Relaxed surfaces of BeGa2Se4 (P-42m)

Miller indices refer to the conventional cell with roughly a = 5.4 Å, c = 5.2 Å. A slab's termination, or an adsorbate's site, needn't be the most stable one. Unless it was free, the lattice is the bulk crystal's, which may come from another functional.

A (001) slab (6 Be, 12 Ga and 24 Se atoms), relaxed in r2SCAN+rVV10:
42
Lattice="7.5396 0 0 0 7.5396 0 0 0 29.628" pbc="T T F"
Se 1.862 3.77 7.855
Se 5.677 3.77 7.855
Se 1.846 0 8.037
Se 5.693 0 8.037
Be 0 0 9.275
Ga 2.035 2.016 9.367
Ga 5.505 2.016 9.367
Ga 2.035 5.524 9.367
Ga 5.505 5.524 9.367
Se 0 1.802 10.805
Se 0 5.738 10.805
Se 3.77 1.858 11.012
Se 3.77 5.682 11.012
Be 0 0 12.188
Be 3.77 3.77 12.16
Se 1.924 0 13.334
Se 5.615 0 13.334
Se 1.816 3.77 13.298
Se 5.723 3.77 13.298
Ga 1.868 1.902 14.814
Ga 5.671 1.902 14.814
Ga 1.868 5.638 14.814
Ga 5.671 5.638 14.814
Se 3.77 1.846 16.294
Se 0 1.954 16.33
Se 0 5.586 16.33
Se 3.77 5.694 16.294
Be 3.77 3.77 17.44
Be 0 0 17.468
Se 1.912 0 18.616
Se 5.628 0 18.616
Se 1.968 3.77 18.823
Se 5.572 3.77 18.823
Ga 1.754 1.735 20.261
Ga 5.786 1.735 20.261
Ga 1.754 5.805 20.261
Ga 5.786 5.805 20.261
Be 3.77 3.77 20.353
Se 3.77 1.924 21.591
Se 3.77 5.616 21.591
Se 0 1.908 21.773
Se 0 5.632 21.773

A (110) slab (4 Be, 8 Ga and 16 Se atoms), relaxed in r2SCAN+rVV10:
28
Lattice="5.2293 0 0 0 7.5396 0 0 0 29.1131" pbc="T T F"
Se 0.836 0.135 6.679
Ga 2.624 0.136 8.031
Be 0.015 0.135 8.724
Se 3.978 2.023 8.69
Se 3.978 5.787 8.69
Se 1.232 0.135 10.658
Ga 2.697 2.075 10.718
Se 1.131 3.905 10.667
Ga 2.697 5.734 10.717
Se 4.135 1.972 12.642
Be 0.048 3.905 12.642
Se 4.135 5.838 12.641
Se 1.19 0.135 14.52
Ga 2.677 2.02 14.557
Se 1.19 3.905 14.593
Ga 2.677 5.79 14.556
Be 0.048 0.135 16.471
Se 4.135 2.068 16.472
Se 4.135 5.742 16.471
Se 1.131 0.135 18.446
Ga 2.697 1.965 18.396
Ga 2.697 5.845 18.395
Se 1.232 3.905 18.455
Se 3.978 2.017 20.423
Be 0.015 3.904 20.389
Se 3.978 5.792 20.423
Ga 2.624 3.905 21.082
Se 0.836 3.904 22.434

A (001) slab (8 Be, 16 Ga and 32 Se atoms), relaxed in r2SCAN+rVV10 with the first 18 atoms held:
56
Lattice="7.5396 0 0 0 7.5396 0 0 0 34.8573" pbc="T T F"
Ga 1.885 1.885 14.814
Ga 5.655 1.885 14.814
Ga 1.885 5.655 14.814
Ga 5.655 5.655 14.814
Se 3.77 1.838 16.297
Se 0 1.932 16.297
Se 0 5.608 16.297
Se 3.77 5.702 16.297
Be 0 0 17.429
Be 3.77 3.77 17.429
Se 1.932 0 18.56
Se 5.608 0 18.56
Se 1.838 3.77 18.56
Se 5.702 3.77 18.56
Ga 1.885 1.885 20.043
Ga 5.655 1.885 20.043
Ga 1.885 5.655 20.043
Ga 5.655 5.655 20.043
Se 1.861 3.77 7.851
Se 5.679 3.77 7.851
Se 1.845 0 8.036
Se 5.694 0 8.036
Be 0 0 9.274
Ga 2.034 2.017 9.364
Ga 5.505 2.017 9.364
Ga 2.034 5.522 9.364
Ga 5.505 5.522 9.364
Se 0 1.804 10.803
Se 0 5.735 10.803
Se 3.77 1.862 11.008
Se 3.77 5.677 11.008
Be 0 0 12.181
Be 3.77 3.77 12.165
Se 1.933 0 13.316
Se 5.607 0 13.316
Se 1.822 3.77 13.313
Se 5.717 3.77 13.313
Se 3.77 1.837 21.541
Se 0 1.947 21.544
Se 0 5.592 21.544
Se 3.77 5.703 21.541
Be 0 0 22.692
Be 3.77 3.77 22.676
Se 1.908 0 23.849
Se 5.632 0 23.849
Se 1.966 3.77 24.055
Se 5.574 3.77 24.055
Ga 1.753 1.736 25.494
Ga 5.787 1.736 25.494
Ga 1.753 5.804 25.494
Ga 5.787 5.804 25.494
Be 3.77 3.77 25.583
Se 3.77 1.924 26.822
Se 3.77 5.615 26.822
Se 0 1.909 27.006
Se 0 5.63 27.006
